Relaxed structures from a DFT study of Re on Au's site in Au (Fm-3m)

They can include metastable forms and reference structures, such as a clean host or a free molecule. Learned potentials proposed many of the starting structures, and made any amorphous part.

A periodic cell (Au107Re, net moment 1.4 μB), relaxed in PBEsol:
108
Lattice="0 0 12.2475 12.2475 0 0 0 12.2475 0" pbc="T T T"
Au 0.036 0 0
Au 4.047 0 0
Re 8.165 0 0
Au 6.157 2.008 0
Au 10.173 2.008 0
Au 2.041 2.054 0
Au 4.096 4.069 0
Au 8.165 4.118 0
Au 12.234 4.069 0
Au 2.041 6.124 0
Au 6.112 6.124 0
Au 10.219 6.124 0
Au 8.165 8.129 0
Au 4.096 8.178 0
Au 12.234 8.178 0
Au 2.041 10.194 0
Au 6.157 10.24 0
Au 10.173 10.24 0
Au 6.157 0 2.008
Au 10.173 0 2.008
Au 4.091 2.036 2.036
Au 8.165 2.008 2.008
Au 12.239 2.036 2.036
Au 2.041 4.082 2.04
Au 6.129 4.074 2.036
Au 10.201 4.074 2.036
Au 0 6.124 2.04
Au 4.083 6.124 2.04
Au 2.041 8.165 2.04
Au 6.129 8.173 2.036
Au 10.201 8.173 2.036
Au 4.091 10.211 2.036
Au 8.165 10.24 2.008
Au 12.239 10.211 2.036
Au 2.041 0 2.054
Au 8.165 6.124 2.054
Au 4.096 0 4.069
Au 8.165 0 4.118
Au 12.234 0 4.069
Au 2.041 2.04 4.082
Au 6.129 2.036 4.074
Au 10.201 2.036 4.074
Au 4.085 4.08 4.08
Au 8.165 4.069 4.069
Au 12.245 4.08 4.08
Au 2.041 6.124 4.082
Au 6.125 6.124 4.082
Au 10.205 6.124 4.082
Au 4.085 8.167 4.08
Au 8.165 8.178 4.069
Au 12.245 8.167 4.08
Au 2.041 10.207 4.082
Au 6.129 10.211 4.074
Au 10.201 10.211 4.074
Au 2.041 0 6.124
Au 6.112 0 6.124
Au 10.219 0 6.124
Au 0 2.04 6.124
Au 4.083 2.04 6.124
Au 8.165 2.054 6.124
Au 2.041 4.082 6.124
Au 6.125 4.082 6.124
Au 10.205 4.082 6.124
Au -0.001 6.124 6.124
Au 4.083 6.124 6.124
Au 8.165 6.124 6.124
Au 2.041 8.166 6.124
Au 6.125 8.165 6.124
Au 10.205 8.165 6.124
Au 0 10.207 6.124
Au 4.083 10.207 6.124
Au 8.165 10.194 6.124
Au 8.165 0 8.129
Au 4.096 0 8.178
Au 12.234 0 8.178
Au 2.041 2.04 8.165
Au 6.129 2.036 8.173
Au 10.201 2.036 8.173
Au 4.085 4.08 8.167
Au 8.165 4.069 8.178
Au 12.245 4.08 8.167
Au 2.041 6.124 8.166
Au 6.125 6.124 8.165
Au 10.205 6.124 8.165
Au 4.085 8.167 8.167
Au 8.165 8.178 8.178
Au 12.245 8.167 8.167
Au 2.041 10.207 8.165
Au 6.129 10.211 8.173
Au 10.201 10.211 8.173
Au 2.041 0 10.194
Au 6.157 0 10.24
Au 10.173 0 10.24
Au 4.091 2.036 10.211
Au 8.165 2.008 10.24
Au 12.239 2.036 10.211
Au 2.041 4.082 10.207
Au 6.129 4.074 10.211
Au 10.201 4.074 10.211
Au 0 6.124 10.207
Au 4.083 6.124 10.207
Au 8.165 6.124 10.194
Au 2.041 8.165 10.207
Au 6.129 8.173 10.211
Au 10.201 8.173 10.211
Au 4.091 10.211 10.211
Au 8.165 10.24 10.24
Au 12.239 10.211 10.211

A periodic cell (Au107Re, net moment 2.6 μB), relaxed in r2SCAN:
108
Lattice="0 0 12.3733 12.3733 0 0 0 12.3733 0" pbc="T T T"
Au 0.039 0 0
Au 4.085 0 0
Re 8.249 0 0
Au 6.217 2.032 0
Au 10.281 2.032 0
Au 2.062 2.076 0
Au 4.138 4.111 0
Au 12.36 4.111 0
Au 8.249 4.163 0
Au 2.062 6.187 0
Au 6.173 6.187 0
Au 10.325 6.187 0
Au 8.249 8.21 0
Au 4.138 8.263 0
Au 12.36 8.263 0
Au 2.062 10.298 0
Au 6.217 10.341 0
Au 10.281 10.341 0
Au 6.217 0 2.032
Au 10.281 0 2.032
Au 8.249 2.032 2.032
Au 8.249 10.341 2.032
Au 2.062 0 2.076
Au 4.13 2.058 2.058
Au 12.368 2.058 2.058
Au 2.062 4.126 2.061
Au 6.191 4.119 2.058
Au 10.307 4.119 2.058
Au 0.001 6.187 2.061
Au 4.123 6.187 2.061
Au 8.249 6.187 2.076
Au 2.062 8.248 2.061
Au 6.191 8.254 2.058
Au 10.307 8.254 2.058
Au 4.13 10.315 2.058
Au 12.368 10.315 2.058
Au 4.138 0 4.111
Au 12.36 0 4.111
Au 2.062 2.061 4.126
Au 6.191 2.058 4.119
Au 10.307 2.058 4.119
Au 4.126 4.122 4.122
Au 8.249 4.111 4.111
Au 12.371 4.122 4.122
Au 2.062 6.187 4.124
Au 6.188 6.187 4.126
Au 10.31 6.187 4.126
Au 4.126 8.251 4.122
Au 8.249 8.263 4.111
Au 12.371 8.251 4.122
Au 2.062 10.312 4.126
Au 6.191 10.315 4.119
Au 10.307 10.315 4.119
Au 8.249 0 4.163
Au 2.062 0 6.187
Au 6.173 0 6.187
Au 10.325 0 6.187
Au 0.001 2.061 6.187
Au 4.123 2.061 6.187
Au 8.249 2.076 6.187
Au 2.062 4.124 6.187
Au 6.188 4.126 6.187
Au 10.31 4.126 6.187
Au 0 6.187 6.187
Au 4.125 6.187 6.187
Au 8.249 6.187 6.187
Au 2.062 8.249 6.187
Au 6.188 8.248 6.187
Au 10.31 8.248 6.187
Au 0.001 10.312 6.187
Au 4.123 10.312 6.187
Au 8.249 10.298 6.187
Au 8.249 0 8.21
Au 2.062 2.061 8.248
Au 2.062 6.187 8.249
Au 6.188 6.187 8.248
Au 10.31 6.187 8.248
Au 2.062 10.312 8.248
Au 4.138 0 8.263
Au 12.36 0 8.263
Au 6.191 2.058 8.254
Au 10.307 2.058 8.254
Au 4.126 4.122 8.251
Au 8.249 4.111 8.263
Au 12.371 4.122 8.251
Au 4.126 8.251 8.251
Au 8.249 8.263 8.263
Au 12.371 8.251 8.251
Au 6.191 10.315 8.254
Au 10.307 10.315 8.254
Au 2.062 0 10.298
Au 6.217 0 10.341
Au 10.281 0 10.341
Au 8.249 2.032 10.341
Au 4.13 2.058 10.315
Au 12.368 2.058 10.315
Au 2.062 4.126 10.312
Au 6.191 4.119 10.315
Au 10.307 4.119 10.315
Au 0.001 6.187 10.312
Au 4.123 6.187 10.312
Au 8.249 6.187 10.298
Au 2.062 8.248 10.312
Au 6.191 8.254 10.315
Au 10.307 8.254 10.315
Au 4.13 10.315 10.315
Au 8.249 10.341 10.341
Au 12.368 10.315 10.315

A periodic cell (Au107Re, net moment 2.2 μB), relaxed in RPBE:
108
Lattice="0 0 12.5939 12.5939 0 0 0 12.5939 0" pbc="T T T"
Au 0.045 0 0
Au 4.153 0 0
Re 8.396 0 0
Au 2.099 2.114 0
Au 6.337 2.059 0
Au 10.455 2.059 0
Au 4.215 4.181 0
Au 8.396 4.243 0
Au 12.577 4.181 0
Au 2.099 6.297 0
Au 6.282 6.297 0
Au 10.51 6.297 0
Au 4.215 8.413 0
Au 8.396 8.351 0
Au 12.577 8.413 0
Au 2.099 10.48 0
Au 6.337 10.535 0
Au 10.455 10.535 0
Au 2.099 0 2.114
Au 6.337 0 2.059
Au 10.455 0 2.059
Au 4.206 2.094 2.094
Au 8.396 2.059 2.059
Au 12.586 2.094 2.094
Au 2.099 4.199 2.097
Au 6.302 4.19 2.094
Au 10.49 4.19 2.094
Au 0.001 6.297 2.097
Au 4.197 6.297 2.097
Au 8.396 6.297 2.114
Au 2.099 8.395 2.097
Au 6.302 8.404 2.094
Au 10.49 8.404 2.094
Au 4.206 10.5 2.094
Au 8.396 10.535 2.059
Au 12.586 10.5 2.094
Au 4.215 0 4.181
Au 8.396 0 4.243
Au 12.577 0 4.181
Au 2.099 2.097 4.199
Au 6.302 2.094 4.19
Au 10.49 2.094 4.19
Au 4.2 4.196 4.196
Au 8.396 4.181 4.181
Au 12.592 4.196 4.196
Au 2.099 6.297 4.197
Au 6.299 6.297 4.199
Au 10.493 6.297 4.199
Au 4.2 8.398 4.196
Au 8.396 8.413 4.181
Au 12.592 8.398 4.196
Au 2.099 10.497 4.199
Au 6.302 10.5 4.19
Au 10.49 10.5 4.19
Au 2.099 0 6.297
Au 6.282 0 6.297
Au 10.51 0 6.297
Au 0.001 2.097 6.297
Au 4.197 2.097 6.297
Au 8.396 2.114 6.297
Au 2.099 4.197 6.297
Au 6.299 4.199 6.297
Au 10.493 4.199 6.297
Au -0.001 6.297 6.297
Au 4.199 6.297 6.297
Au 8.396 6.297 6.297
Au 2.099 8.397 6.297
Au 6.299 8.395 6.297
Au 10.493 8.395 6.297
Au 0.001 10.497 6.297
Au 4.197 10.497 6.297
Au 8.396 10.48 6.297
Au 4.215 0 8.413
Au 8.396 0 8.351
Au 12.577 0 8.413
Au 2.099 2.097 8.395
Au 6.302 2.094 8.404
Au 10.49 2.094 8.404
Au 4.2 4.196 8.398
Au 8.396 4.181 8.413
Au 12.592 4.196 8.398
Au 2.099 6.297 8.397
Au 6.299 6.297 8.395
Au 10.493 6.297 8.395
Au 4.2 8.398 8.398
Au 8.396 8.413 8.413
Au 12.592 8.398 8.398
Au 2.099 10.497 8.395
Au 6.302 10.5 8.404
Au 10.49 10.5 8.404
Au 2.099 0 10.48
Au 6.337 0 10.535
Au 10.455 0 10.535
Au 4.206 2.094 10.5
Au 8.396 2.059 10.535
Au 12.586 2.094 10.5
Au 2.099 4.199 10.497
Au 6.302 4.19 10.5
Au 10.49 4.19 10.5
Au 0.001 6.297 10.497
Au 4.197 6.297 10.497
Au 8.396 6.297 10.48
Au 2.099 8.395 10.497
Au 6.302 8.404 10.5
Au 10.49 8.404 10.5
Au 4.206 10.5 10.5
Au 8.396 10.535 10.535
Au 12.586 10.5 10.5
